Relaxed point defects in Ba6La2IrAl3O15 (Cmc21)

Each is one defect in a periodic cell, named by the atoms that it adds and removes. Nearby atoms may have rearranged, and its site needn't be the most stable one. Unless it was free, the lattice is the bulk crystal's, which may come from another functional.

Al in place of one O atom (Al13Ba24Ir4La8O59, charge +1), relaxed in r2SCAN:
108
Lattice="-11.6663 0 0 -5.8332 -10.289 0 0 0 14.1492" pbc="T T T"
O -13.799 -9.49 0.178
O -9.842 -9.454 0.257
O -8.601 -6.889 0.266
O -13.1 -4.165 0.345
O -10.224 -4.221 0.31
O -14.92 -6.796 0.498
Ba -2.191 -1.111 0.9
Al -8.922 -8.318 1.21
O -7.387 -4.416 1.193
Al -11.63 -3.693 1.207
Al -14.407 -8.296 1.301
Al -4.23 -2.976 1.265
O -5.8 -2.055 1.262
Ba -8.634 -1.886 1.296
Ba -5.888 -6.758 1.393
O -11.469 -1.99 1.631
O -7.429 -9.016 1.832
O -15.759 -9.001 2.168
Ba -11.578 -9.925 2.409
O -13.165 -7.656 2.395
O -9.985 -7.679 2.501
La -9.153 -5.365 2.486
La -14.069 -5.271 2.599
O -11.622 -4.818 2.605
Ba -11.654 -0.063 3.54
Ir -11.623 -6.796 3.611
Ba -6.024 -3.505 3.68
O -4.405 -6.013 3.819
O -8.947 -3.4 3.844
O -7.622 -0.885 3.782
O -3.879 -0.767 3.797
O -7.287 -6.14 3.877
O -2.444 -3.458 4.134
Ba -14.471 -8.575 4.722
O -11.64 -8.465 4.706
Al -5.811 -6.591 4.741
Ba -8.825 -8.596 4.814
O -13.138 -6.075 4.787
O -10.183 -6.01 4.828
Al -8.591 -1.935 4.772
Al -3.033 -1.928 4.775
Ba -11.612 -3.511 4.985
O -5.771 -8.255 5.243
O -10.003 -1.18 5.445
O -1.699 -1.109 5.583
Ba -5.841 -0.446 5.932
La -3.282 -4.954 6.036
O -7.493 -2.668 6.003
O -4.231 -2.644 5.957
O -5.848 -5.406 6.075
La -8.399 -5.01 6.057
Ba -11.694 -6.952 6.935
Ba -5.788 -10.193 7.06
Ir -5.841 -3.515 7.144
O -13.536 -9.467 7.273
O -9.915 -9.415 7.3
O -14.868 -6.905 7.399
O -8.493 -6.922 7.414
O -13.14 -4.181 7.426
O -10.224 -4.171 7.433
Ba -2.996 -1.704 8.234
Al -14.433 -8.37 8.273
Al -8.962 -8.369 8.303
O -7.313 -4.315 8.314
O -4.353 -4.28 8.321
Al -11.687 -3.722 8.313
O -5.842 -1.858 8.273
Ba -8.681 -1.748 8.302
Ba -5.846 -6.785 8.405
O -11.724 -2.053 8.793
O -7.6 -9.203 8.979
O -15.808 -9.122 9.044
Ba -11.662 -9.876 9.475
O -10.057 -7.66 9.544
O -13.296 -7.649 9.481
La -9.153 -5.351 9.545
La -14.228 -5.333 9.548
O -11.713 -4.904 9.648
Ba -5.876 -3.386 10.435
Ba -0.112 -0.097 10.542
Ir -11.694 -6.81 10.688
O -9.057 -3.381 10.8
O -7.682 -0.846 10.812
O -7.318 -6.202 10.886
O -4.392 -6.169 10.913
O -4.185 -0.987 11.005
O -2.764 -3.466 11.086
Ba -14.493 -8.611 11.662
Al -8.686 -1.929 11.734
O -11.683 -8.481 11.836
Al -5.863 -6.645 11.769
O -10.224 -6.006 11.846
Ba -8.874 -8.582 11.856
O -13.188 -6.056 11.869
Al -3.119 -1.973 11.946
Ba -11.691 -3.504 11.954
O -5.815 -8.304 12.282
O -10.128 -1.159 12.315
O -1.697 -1.12 12.506
La -8.428 -4.97 13.041
O -5.88 -5.549 13.146
La -3.305 -5.061 13.052
O -7.767 -2.598 13.066
Ba -5.946 -0.507 13.066
O -4.029 -2.631 13.433
Ba -11.65 -6.889 13.994
Ba -16.865 -9.968 14.068
Ir -5.918 -3.715 14.14

Al in place of one O atom (Al13Ba24Ir4La8O59, charge +3), loosely relaxed in r2SCAN:
108
Lattice="-11.6663 0 0 -5.8332 -10.289 0 0 0 14.1492" pbc="T T T"
O -13.555 -9.53 0.223
O -9.859 -9.242 0.227
O -10.562 -4.164 0.24
Ir -5.67 -3.675 0.199
O -8.589 -6.688 0.394
O -14.809 -6.859 0.501
O -13.654 -3.888 0.775
Ba -2.499 -0.851 1.149
Al -8.969 -8.145 1.248
Al -14.393 -8.418 1.264
O -7.331 -4.253 1.275
Al -11.897 -3.615 1.279
Al -3.681 -3.254 1.291
Ba -8.75 -1.776 1.251
Ba -5.907 -6.779 1.387
O -5.131 -2.064 1.403
O -11.671 -1.924 1.668
O -7.511 -8.896 1.883
O -15.804 -9.154 1.972
Ba -11.611 -9.897 2.423
O -13.265 -7.804 2.531
O -10.094 -7.572 2.496
La -9.214 -5.247 2.493
La -14.136 -5.608 2.641
O -11.768 -4.821 2.6
O -3.184 -3.161 3.056
Ba -11.626 -0.054 3.533
Ir -11.69 -6.777 3.649
Ba -6.031 -3.487 3.566
O -7.602 -0.925 3.715
O -3.802 -0.514 3.796
O -7.326 -6.093 3.86
O -4.427 -6.127 3.868
O -9.078 -3.337 3.874
Al -3.138 -1.963 4.467
Ba -14.477 -8.702 4.843
Ba -8.838 -8.466 4.787
O -11.67 -8.428 4.764
Al -5.885 -6.616 4.753
O -13.18 -5.972 4.836
O -10.223 -5.968 4.794
Al -8.576 -1.906 4.774
Ba -11.602 -3.55 4.994
O -1.611 -1.569 5.232
O -5.907 -8.282 5.26
O -9.909 -1.035 5.494
O -4.202 -2.761 5.711
Ba -5.746 -0.45 5.921
O -7.461 -2.662 5.97
O -5.877 -5.461 6.106
La -3.355 -5.067 6.127
La -8.399 -4.976 6.057
Ba -5.949 -10.276 7.011
Ba -11.683 -6.94 6.987
Ir -5.833 -3.539 7.091
O -9.696 -9.553 7.307
O -13.401 -9.435 7.291
O -14.892 -6.967 7.448
O -8.54 -6.899 7.388
O -10.227 -4.12 7.421
O -13.157 -4.257 7.452
O -5.787 -1.872 8.214
Ba -3.022 -1.841 8.183
Al -14.402 -8.435 8.3
Al -8.909 -8.364 8.299
O -7.286 -4.282 8.302
O -4.348 -4.312 8.295
Al -11.701 -3.733 8.311
Ba -8.65 -1.688 8.281
Ba -5.861 -6.819 8.446
O -11.816 -2.062 8.778
O -15.777 -9.299 8.947
O -7.498 -9.037 9.061
Ba -11.581 -9.911 9.479
O -13.308 -7.691 9.535
O -10.063 -7.657 9.495
La -14.19 -5.382 9.569
La -9.133 -5.325 9.555
O -11.672 -4.924 9.641
Ba -5.849 -3.373 10.419
Ba -0.073 -0.11 10.528
Ir -11.667 -6.832 10.691
O -7.55 -0.89 10.836
O -7.318 -6.083 10.935
O -9.032 -3.372 10.888
O -4.395 -6.169 10.963
O -4.078 -1.035 11.02
O -2.663 -3.506 11.098
Ba -14.415 -8.728 11.738
Ba -8.823 -8.556 11.799
O -11.653 -8.516 11.819
Al -5.891 -6.591 11.819
O -10.178 -6.024 11.838
Al -8.575 -1.92 11.786
O -13.131 -6.061 11.906
Ba -11.626 -3.501 11.915
Al -3.021 -2.02 11.988
O -5.923 -8.252 12.312
O -9.977 -1.068 12.361
O -1.654 -1.137 12.642
La -3.318 -5.158 12.97
La -8.417 -4.891 13.067
O -7.618 -2.601 13.122
Ba -5.795 -0.557 13.074
O -5.895 -5.44 13.186
O -3.91 -2.754 13.442
Ba -17.147 -10.084 13.997
Ba -11.612 -6.972 13.964

Al in place of one O atom (Al13Ba24Ir4La8O59, charge -1, atomic moments summing to 0.9 μB), loosely relaxed in r2SCAN:
108
Lattice="-11.6663 0 0 -5.8332 -10.289 0 0 0 14.1492" pbc="T T T"
Ir -5.836 -3.523 0.032
O -13.552 -9.55 0.227
O -9.875 -9.367 0.202
O -12.907 -4.323 0.155
O -14.798 -6.997 0.271
O -8.46 -6.867 0.341
O -10.116 -4.095 0.401
Ba -2.811 -1.394 1.048
O -5.93 -1.823 1.144
Al -14.4 -8.418 1.23
Al -8.919 -8.317 1.214
O -7.348 -4.257 1.227
Al -11.64 -3.719 1.202
Ba -8.653 -1.745 1.165
Ba -5.816 -6.804 1.347
Al -4.246 -4.02 1.554
O -11.754 -2.032 1.662
O -7.557 -9.162 1.924
O -15.817 -9.143 1.963
Ba -11.609 -9.911 2.393
O -13.227 -7.784 2.468
O -9.989 -7.64 2.471
La -9.078 -5.305 2.475
O -11.57 -4.876 2.589
La -13.973 -5.494 2.76
Ba -11.674 -0.12 3.488
Ba -6.131 -3.232 3.622
Ir -11.572 -6.842 3.652
O -7.184 -6.075 3.824
O -3.945 -0.907 3.786
O -7.657 -0.836 3.834
O -9.011 -3.356 3.895
O -4.194 -6.381 4.108
O -2.421 -3.543 4.221
Ba -14.456 -8.628 4.801
Ba -8.793 -8.642 4.761
O -11.576 -8.493 4.765
Al -5.799 -6.625 4.781
O -10.123 -6.034 4.809
Al -3.044 -2.003 4.796
Al -8.624 -1.898 4.815
O -13.023 -6.125 4.926
Ba -11.608 -3.542 4.986
O -5.985 -8.29 5.274
O -10.012 -1.115 5.492
O -1.708 -1.119 5.524
O -4.233 -2.662 6.008
Ba -5.804 -0.455 5.968
O -5.853 -5.417 6.107
La -8.367 -4.987 6.051
La -3.306 -4.989 6.077
O -7.528 -2.623 6.059
Ba -11.623 -6.948 6.988
Ba -5.858 -10.183 7.051
Ir -5.86 -3.511 7.172
O -9.832 -9.453 7.34
O -13.49 -9.435 7.312
O -8.546 -6.882 7.408
O -10.232 -4.153 7.407
O -14.901 -6.923 7.468
O -13.148 -4.177 7.458
Al -14.425 -8.379 8.33
Al -8.924 -8.342 8.316
O -7.329 -4.31 8.337
O -4.38 -4.283 8.348
Al -11.683 -3.703 8.313
O -5.854 -1.859 8.314
Ba -3.007 -1.758 8.29
Ba -8.705 -1.704 8.32
Ba -5.846 -6.774 8.455
O -11.724 -2.023 8.761
O -7.493 -9.045 8.99
O -15.805 -9.171 9.05
Ba -11.655 -9.847 9.483
O -13.289 -7.651 9.526
O -10.016 -7.651 9.559
La -14.209 -5.333 9.567
La -9.147 -5.303 9.571
O -11.671 -4.893 9.633
Ba -5.866 -3.391 10.491
Ba -0.126 -0.093 10.543
Ir -11.662 -6.788 10.683
O -9.153 -3.244 10.696
O -7.724 -0.753 10.79
O -3.946 -0.806 10.801
O -4.399 -6.15 10.908
O -7.297 -6.067 10.937
O -2.58 -3.343 10.889
Al -8.737 -1.843 11.692
Ba -14.528 -8.58 11.794
O -11.68 -8.446 11.827
Al -5.852 -6.578 11.815
O -13.167 -6.025 11.809
Al -3.081 -1.922 11.812
Ba -8.87 -8.53 11.867
O -10.196 -5.962 11.871
Ba -11.674 -3.511 11.958
O -5.894 -8.251 12.293
O -10.13 -1.045 12.371
O -1.736 -1.125 12.611
O -4.235 -2.672 12.953
O -7.791 -2.567 12.953
Ba -5.907 -0.498 12.972
La -3.231 -5.009 13.081
La -8.349 -4.895 13.124
O -5.822 -5.43 13.157
Ba -11.703 -6.899 13.991
Ba -17.391 -10.127 14.074

Al in place of one O atom (Al13Ba24Ir4La8O59, charge -3, atomic moments summing to 0.9 μB), loosely relaxed in r2SCAN:
108
Lattice="-11.6663 0 0 -5.8332 -10.289 0 0 0 14.1492" pbc="T T T"
O -13.62 -9.614 0.073
Ir -5.813 -3.524 0.127
O -9.894 -9.411 0.198
O -8.423 -6.969 0.256
O -12.922 -4.506 0.256
O -10.169 -4.075 0.326
Al -14.705 -8.571 0.953
Ba -8.745 -1.732 1.07
Al -8.943 -8.352 1.206
O -7.408 -4.214 1.234
Al -11.654 -3.742 1.216
O -5.949 -1.773 1.174
Ba -3.025 -1.515 1.201
Ba -5.885 -6.911 1.312
O -16.07 -9.432 1.636
Al -4.26 -4.315 1.618
O -11.85 -2.043 1.582
O -7.623 -9.201 1.987
Ba -11.824 -9.693 2.349
O -13.869 -7.945 2.309
O -9.984 -7.601 2.417
La -9.035 -5.316 2.662
O -11.452 -4.727 2.683
La -13.801 -5.673 2.776
Ba -11.661 -0.185 3.447
Ba -6.115 -3.111 3.532
Ir -11.47 -6.692 3.642
O -6.975 -6 3.718
O -4.021 -0.949 3.728
O -7.715 -0.766 3.818
O -8.989 -3.327 3.986
O -4.056 -6.382 4.234
O -2.376 -3.458 4.183
Ba -8.754 -8.623 4.689
O -11.584 -8.428 4.688
Ba -14.415 -8.587 4.82
Al -5.703 -6.574 4.778
Al -3.049 -1.962 4.777
Al -8.602 -1.844 4.85
O -12.894 -5.97 4.993
Ba -11.58 -3.518 5.038
O -9.518 -6.177 5.103
O -5.944 -8.256 5.225
O -10.006 -1.089 5.541
O -1.754 -1.024 5.515
Ba -5.744 -0.369 5.93
La -3.229 -4.937 6.038
O -4.187 -2.607 6.025
O -5.752 -5.393 6.145
O -7.44 -2.475 6.075
La -8.197 -4.892 6.18
Ba -11.438 -6.904 6.891
Ba -5.872 -10.106 7.021
Ir -5.787 -3.436 7.193
O -13.457 -9.436 7.313
O -9.824 -9.276 7.291
O -14.851 -6.882 7.451
O -13.131 -4.099 7.498
O -10.198 -4.131 7.464
O -8.318 -6.788 7.705
Al -14.38 -8.341 8.292
Al -11.653 -3.671 8.344
O -5.766 -1.782 8.301
Ba -8.693 -1.665 8.307
Ba -2.961 -1.709 8.295
Al -8.872 -8.304 8.372
O -4.341 -4.251 8.361
O -7.258 -4.168 8.429
Ba -5.77 -6.718 8.499
O -11.7 -1.976 8.725
O -7.555 -9.212 9.041
O -15.79 -9.119 8.988
Ba -11.642 -9.814 9.459
O -13.269 -7.638 9.517
La -14.183 -5.326 9.539
O -9.997 -7.645 9.606
La -9.128 -5.277 9.608
O -11.68 -4.863 9.665
Ba -5.837 -3.351 10.508
Ba -11.693 -0.113 10.512
Ir -11.655 -6.781 10.691
O -9.283 -3.188 10.68
O -7.756 -0.765 10.741
O -4.049 -0.886 10.829
O -4.412 -6.147 10.913
O -2.655 -3.399 10.881
O -7.296 -5.985 10.951
Ba -14.552 -8.599 11.728
Al -8.759 -1.842 11.682
O -11.679 -8.456 11.81
Al -5.871 -6.561 11.824
O -13.166 -6.024 11.808
Al -3.127 -1.983 11.81
Ba -8.857 -8.55 11.853
O -10.195 -5.972 11.892
Ba -11.703 -3.531 12.007
O -6.029 -8.258 12.168
O -10.117 -1.045 12.439
O -1.727 -1.217 12.478
O -7.746 -2.598 12.874
O -4.207 -2.703 13.032
Ba -5.91 -0.527 12.965
La -3.265 -5.085 13.084
O -5.841 -5.416 13.176
La -8.347 -4.904 13.183
Ba -6.006 -10.173 13.973
O -15.159 -7.273 13.997
Ba -11.672 -6.937 13.989

Al in place of one O atom (Al13Ba24Ir4La8O59, charge +2, atomic moments summing to 0.6 μB), relaxed in r2SCAN:
108
Lattice="-11.6663 0 0 -5.8332 -10.289 0 0 0 14.1492" pbc="T T T"
O -13.597 -9.645 0.216
O -9.88 -9.233 0.18
O -10.587 -4.166 0.218
Ir -5.565 -3.629 0.208
O -14.762 -6.94 0.442
O -8.569 -6.68 0.412
O -13.692 -3.828 0.854
Ba -2.532 -1.014 0.866
Al -8.927 -8.19 1.213
Al -14.365 -8.484 1.251
O -7.281 -4.207 1.32
Al -11.899 -3.628 1.291
Ba -8.774 -1.789 1.28
Ba -5.858 -6.724 1.388
O -4.867 -2.107 1.476
Al -3.705 -3.497 1.696
O -11.659 -1.939 1.683
O -7.466 -8.979 1.768
O -15.773 -9.167 2.029
Ba -11.525 -9.967 2.42
O -13.186 -7.897 2.485
O -10.027 -7.629 2.504
La -9.178 -5.284 2.493
O -11.735 -4.874 2.57
La -14.088 -5.741 2.677
O -3.045 -3.28 3.38
Ba -0.093 -0.038 3.499
Ir -11.638 -6.833 3.643
Ba -6.072 -3.488 3.631
O -7.544 -1.009 3.697
O -7.271 -6.108 3.838
O -9.078 -3.379 3.909
O -3.816 -0.554 3.912
O -4.334 -6.314 3.993
Al -3.112 -1.958 4.617
Ba -14.494 -8.732 4.811
O -11.645 -8.469 4.764
Ba -8.847 -8.485 4.833
Al -5.872 -6.657 4.788
O -10.202 -5.991 4.789
Al -8.586 -1.916 4.767
O -13.115 -6.022 4.854
Ba -11.642 -3.564 4.944
O -5.995 -8.306 5.321
O -1.593 -1.524 5.373
O -9.914 -0.998 5.415
O -4.208 -2.731 5.845
Ba -5.774 -0.46 5.942
O -7.498 -2.646 6.006
O -5.874 -5.438 6.089
La -3.351 -5.056 6.096
La -8.414 -4.962 6.062
Ba -11.691 -6.938 6.984
Ba -0.077 -0.002 7.021
Ir -5.851 -3.531 7.121
O -9.749 -9.518 7.321
O -13.439 -9.424 7.29
O -14.914 -6.95 7.438
O -8.589 -6.873 7.384
O -13.156 -4.254 7.426
O -10.241 -4.091 7.381
Ba -3.032 -1.82 8.229
Al -14.422 -8.409 8.301
Al -8.932 -8.34 8.298
O -7.315 -4.294 8.307
O -4.368 -4.315 8.301
Al -11.707 -3.723 8.29
O -5.824 -1.872 8.25
Ba -8.664 -1.695 8.306
Ba -5.869 -6.8 8.441
O -11.798 -2.061 8.792
O -15.782 -9.253 8.994
O -7.49 -8.977 9.014
Ba -11.619 -9.874 9.462
O -13.313 -7.663 9.527
O -10.07 -7.644 9.51
La -14.204 -5.358 9.554
La -9.139 -5.308 9.558
O -11.66 -4.93 9.603
Ba -5.864 -3.369 10.446
Ba -0.142 -0.069 10.52
Ir -11.671 -6.803 10.693
O -9.068 -3.314 10.823
O -7.55 -0.872 10.84
O -3.975 -0.881 10.845
O -7.305 -6.035 10.943
O -2.594 -3.428 10.909
O -4.38 -6.138 10.993
Ba -14.454 -8.658 11.737
O -11.683 -8.488 11.827
Ba -8.849 -8.515 11.792
Al -5.883 -6.545 11.839
O -10.169 -6 11.835
Al -3.046 -1.983 11.809
Al -8.653 -1.863 11.751
O -13.119 -5.992 11.906
Ba -11.634 -3.474 11.86
O -5.934 -8.205 12.338
O -10.058 -0.979 12.258
O -1.67 -1.175 12.559
La -3.303 -5.065 13.014
O -4.14 -2.756 13.014
Ba -5.843 -0.567 13.016
La -8.398 -4.833 13.098
O -7.798 -2.543 13.123
O -5.89 -5.362 13.179
Ba -17.124 -10.032 14.029
Ba -11.602 -6.953 13.968

Al in place of one O atom (Al13Ba24Ir4La8O59, charge -2, atomic moments summing to 0.5 μB), loosely relaxed in r2SCAN:
108
Lattice="-11.6663 0 0 -5.8332 -10.289 0 0 0 14.1492" pbc="T T T"
O -10.323 -4.025 0.097
O -13.509 -9.645 0.211
Ir -5.774 -3.566 0.209
O -10.032 -9.32 0.255
O -8.552 -6.905 0.342
O -13.127 -4.357 0.553
Ba -5.907 -7.331 0.824
Al -14.564 -8.53 1.03
O -7.535 -4.081 1.106
Ba -8.711 -1.7 1.09
Al -8.987 -8.37 1.263
Al -11.6 -3.756 1.257
O -5.854 -1.82 1.265
Ba -3.074 -1.896 1.439
O -15.971 -9.369 1.657
O -11.728 -2.091 1.767
O -7.615 -9.274 1.858
Al -4.74 -4.86 1.909
O -13.624 -7.8 2.306
Ba -11.747 -9.704 2.428
O -9.9 -7.641 2.601
La -8.756 -5.408 2.587
O -11.261 -4.844 2.619
La -13.736 -5.532 2.823
O -6.09 -5.607 2.866
Ba -11.68 -0.046 3.457
Ba -6.062 -2.946 3.642
O -4.071 -0.928 3.787
O -7.76 -0.767 3.815
Ir -11.275 -6.635 3.876
O -8.93 -3.425 4.047
O -2.401 -3.324 4.083
O -3.988 -6.242 4.236
O -7.763 -6.383 4.495
Al -5.848 -6.446 4.509
Ba -14.511 -8.519 4.79
Al -8.639 -1.864 4.843
Al -3.074 -1.9 4.847
Ba -8.793 -8.68 4.87
O -11.506 -8.356 4.886
Ba -11.602 -3.425 4.941
O -5.771 -8.186 5.048
O -12.832 -5.867 5.048
O -10.059 -1.122 5.509
O -1.793 -0.957 5.574
O -5.84 -5.247 5.953
La -3.306 -4.912 6.046
O -4.232 -2.58 6.045
Ba -5.833 -0.351 6.015
La -8.324 -4.893 6.137
O -7.501 -2.472 6.1
Ba -5.852 -10.052 6.984
Ba -11.694 -6.897 7.086
Ir -5.864 -3.434 7.17
O -13.518 -9.407 7.322
O -9.868 -9.454 7.436
O -14.865 -6.865 7.445
O -10.322 -4.155 7.377
O -8.618 -6.847 7.477
O -13.242 -4.033 7.532
Al -14.443 -8.33 8.315
Ba -5.855 -6.69 8.348
O -4.434 -4.29 8.342
O -7.34 -4.248 8.347
Al -11.729 -3.646 8.317
Ba -8.747 -1.656 8.316
Ba -3.027 -1.712 8.335
Al -8.957 -8.321 8.373
O -5.854 -1.817 8.352
O -11.708 -1.957 8.757
O -15.859 -9.103 8.968
O -7.514 -9.043 9.002
Ba -11.688 -9.841 9.526
O -13.315 -7.629 9.533
O -10.047 -7.655 9.626
La -14.269 -5.323 9.573
La -9.193 -5.293 9.583
O -11.723 -4.877 9.622
Ba -5.888 -3.38 10.505
Ba -0.072 -0.016 10.53
Ir -11.697 -6.775 10.71
O -9.255 -3.242 10.709
O -7.813 -0.755 10.71
O -4.438 -6.263 10.861
O -7.331 -6.035 10.871
O -2.81 -3.464 10.946
O -4.131 -0.934 10.923
Al -8.764 -1.844 11.674
Ba -14.545 -8.625 11.762
Al -5.912 -6.581 11.757
Ba -8.91 -8.516 11.916
O -11.718 -8.438 11.853
O -13.162 -5.964 11.866
O -10.204 -5.985 11.866
Ba -11.738 -3.536 11.935
Al -3.166 -2.02 11.876
O -6.108 -8.227 12.332
O -1.7 -1.257 12.382
O -10.125 -1.044 12.409
O -7.717 -2.563 12.854
Ba -5.884 -0.543 13.037
O -5.846 -5.362 13.064
La -8.392 -4.842 13.123
La -3.299 -5.108 13.194
O -4.113 -2.715 13.226
O -14.996 -7.307 13.982
Ba -11.664 -6.916 14.01
Ba -0.184 -0.225 14.063

Al in place of one O atom (Al13Ba24Ir4La8O59, charge -4, atomic moments summing to 0.5 μB), loosely relaxed in r2SCAN:
108
Lattice="-11.6663 0 0 -5.8332 -10.289 0 0 0 14.1492" pbc="T T T"
O -13.613 -9.647 0.075
Ir -5.822 -3.529 0.096
O -9.913 -9.392 0.211
O -8.421 -6.972 0.275
O -12.897 -4.543 0.265
O -10.153 -4.083 0.348
Al -14.726 -8.594 0.912
O -5.945 -1.777 1.147
Ba -8.741 -1.74 1.089
Al -8.942 -8.353 1.224
O -7.394 -4.214 1.24
Al -11.645 -3.748 1.221
Ba -2.995 -1.519 1.164
Ba -5.852 -6.896 1.342
O -11.846 -2.044 1.548
Al -4.222 -4.321 1.593
O -16.024 -9.487 1.701
O -7.639 -9.211 2.021
O -13.856 -7.847 2.18
Ba -11.825 -9.691 2.328
O -9.996 -7.593 2.421
La -9.027 -5.313 2.656
O -11.437 -4.716 2.697
La -13.82 -5.568 2.789
Ba -6.067 -3.112 3.504
Ba -11.697 -0.233 3.45
Ir -11.493 -6.691 3.645
O -6.991 -5.981 3.754
O -4.007 -0.926 3.751
O -7.693 -0.755 3.812
O -8.973 -3.319 3.957
O -4.061 -6.352 4.242
O -2.28 -3.417 4.298
Ba -8.757 -8.612 4.693
Ba -14.39 -8.548 4.733
O -11.596 -8.433 4.678
Al -5.702 -6.564 4.789
Al -3.037 -1.935 4.808
Al -8.583 -1.844 4.829
O -12.914 -6 5.014
O -9.538 -6.149 5.116
Ba -11.523 -3.565 5.072
O -5.941 -8.253 5.199
O -10.005 -1.115 5.514
O -1.799 -0.946 5.582
Ba -5.75 -0.368 5.926
O -4.191 -2.607 6.03
La -3.22 -4.93 6.06
O -7.437 -2.473 6.071
O -5.751 -5.398 6.168
La -8.183 -4.891 6.175
Ba -11.441 -6.906 6.898
Ba -5.819 -10.083 7.006
Ir -5.784 -3.432 7.201
O -13.478 -9.43 7.29
O -9.868 -9.24 7.295
O -14.885 -6.881 7.468
O -13.123 -4.121 7.523
O -10.19 -4.144 7.488
O -8.321 -6.778 7.703
Al -14.387 -8.341 8.287
O -5.758 -1.774 8.306
Ba -8.69 -1.666 8.304
Ba -2.945 -1.705 8.291
Al -8.875 -8.296 8.364
O -7.261 -4.161 8.434
O -4.344 -4.247 8.376
Al -11.647 -3.674 8.363
Ba -5.776 -6.717 8.516
O -11.683 -1.966 8.679
O -7.546 -9.221 8.974
O -15.776 -9.135 9.019
Ba -11.633 -9.811 9.461
O -13.255 -7.633 9.494
O -9.979 -7.647 9.623
La -14.187 -5.318 9.576
La -9.135 -5.274 9.617
O -11.675 -4.858 9.69
Ba -5.837 -3.353 10.524
Ba -0.091 -0.148 10.508
Ir -11.657 -6.783 10.705
O -9.32 -3.172 10.662
O -7.722 -0.806 10.733
O -2.577 -3.304 10.778
O -3.999 -0.826 10.849
O -4.431 -6.152 10.909
O -7.293 -5.937 10.953
Ba -14.549 -8.65 11.683
Al -8.777 -1.84 11.669
O -11.697 -8.465 11.818
Al -5.888 -6.578 11.818
O -13.182 -6.03 11.819
Al -3.104 -1.978 11.802
Ba -8.886 -8.544 11.884
O -10.199 -5.976 11.916
Ba -11.715 -3.552 12.045
O -6.121 -8.279 12.079
O -10.122 -0.996 12.4
O -1.728 -1.232 12.552
O -4.222 -2.756 12.948
O -7.802 -2.594 12.884
Ba -5.91 -0.55 12.962
O -5.849 -5.465 13.193
La -3.3 -5.168 13.16
La -8.329 -4.907 13.199
O -15.331 -7.462 13.858
Ba -5.968 -10.116 13.974
Ba -11.675 -6.956 14.024

Al in place of one Ba atom (Al13Ba23Ir4La8O60, charge +1), loosely relaxed in r2SCAN:
108
Lattice="-11.6663 0 0 -5.8332 -10.289 0 0 0 14.1492" pbc="T T T"
Ir -5.832 -3.549 0.09
O -13.509 -9.485 0.25
O -9.821 -9.487 0.257
O -14.818 -6.935 0.372
O -8.519 -6.935 0.369
O -13.12 -4.226 0.413
O -10.212 -4.223 0.413
O -5.831 -1.893 1.228
Ba -8.69 -1.769 1.22
Ba -2.973 -1.765 1.209
Al -14.413 -8.408 1.267
Al -8.917 -8.406 1.271
O -7.313 -4.33 1.271
O -4.35 -4.331 1.271
Al -11.666 -3.806 1.309
Ba -5.833 -6.802 1.377
O -11.668 -2.137 1.822
O -15.858 -9.119 1.946
O -7.466 -9.105 1.946
Ba -11.657 -9.956 2.533
O -13.306 -7.714 2.524
O -10.02 -7.711 2.53
La -14.229 -5.37 2.522
La -9.101 -5.369 2.52
O -11.664 -5.117 2.608
Ba -5.833 -3.349 3.445
Ba -11.682 -0.109 3.483
O -7.879 -0.8 3.596
O -3.768 -0.794 3.587
Ir -11.664 -6.936 3.727
O -9.131 -3.389 3.849
O -2.533 -3.393 3.847
O -7.284 -6.083 3.949
O -4.378 -6.09 3.949
Ba -14.514 -8.632 4.74
Al -8.595 -1.914 4.699
Al -3.066 -1.914 4.693
Ba -8.818 -8.629 4.751
Al -5.832 -6.541 4.83
O -13.146 -6.093 4.854
O -10.183 -6.088 4.854
Ba -11.667 -3.523 4.886
O -11.665 -8.811 5.03
O -5.836 -8.215 5.312
O -9.914 -1.142 5.568
O -1.745 -1.148 5.566
O -7.428 -2.705 5.783
O -4.237 -2.7 5.778
La -8.38 -4.941 6.037
La -3.282 -4.942 6.034
O -5.83 -5.339 6.197
Al -11.667 -9.882 6.518
Ba -5.831 -10.198 7.031
Ba -11.669 -6.687 7.018
Ir -5.831 -3.276 6.994
O -13.168 -9.24 7.274
O -10.163 -9.242 7.274
O -13.11 -4.142 7.419
O -10.218 -4.142 7.42
O -5.835 -1.211 7.386
O -14.848 -6.866 7.474
O -8.484 -6.869 7.474
Ba -8.627 -1.675 8.122
Ba -3.034 -1.671 8.108
Al -14.315 -8.326 8.295
Al -9.017 -8.328 8.298
O -7.311 -4.072 8.284
O -4.347 -4.067 8.285
Al -11.664 -3.666 8.319
Ba -5.833 -6.739 8.42
O -11.663 -2.007 8.807
O -15.649 -9.285 8.873
O -7.683 -9.284 8.878
Ba -11.664 -9.846 9.636
O -13.303 -7.635 9.591
O -10.027 -7.636 9.594
La -14.206 -5.298 9.594
La -9.122 -5.301 9.593
O -11.665 -4.894 9.632
Ba -5.83 -3.412 10.48
Ba -11.672 -0.085 10.522
Ir -11.665 -6.792 10.736
O -4.093 -1.049 10.742
O -7.575 -1.039 10.752
O -7.275 -6.155 10.899
O -4.391 -6.151 10.9
O -9.062 -3.472 11.029
O -2.595 -3.475 11.032
Al -5.832 -6.611 11.813
Al -8.572 -1.982 11.823
Al -3.093 -1.984 11.817
Ba -14.495 -8.568 11.883
Ba -8.836 -8.564 11.898
O -11.664 -8.453 11.883
O -13.151 -6.035 11.911
O -10.18 -6.031 11.91
Ba -11.665 -3.567 12.014
O -5.832 -8.284 12.312
O -9.943 -1.119 12.488
O -1.726 -1.112 12.481
La -8.376 -4.996 13.142
La -3.288 -5 13.138
O -7.474 -2.685 13.081
O -4.191 -2.688 13.076
Ba -5.832 -0.489 13.083
O -5.833 -5.446 13.158
Ba -5.832 -10.237 14.09
Ba -11.665 -6.96 14.083
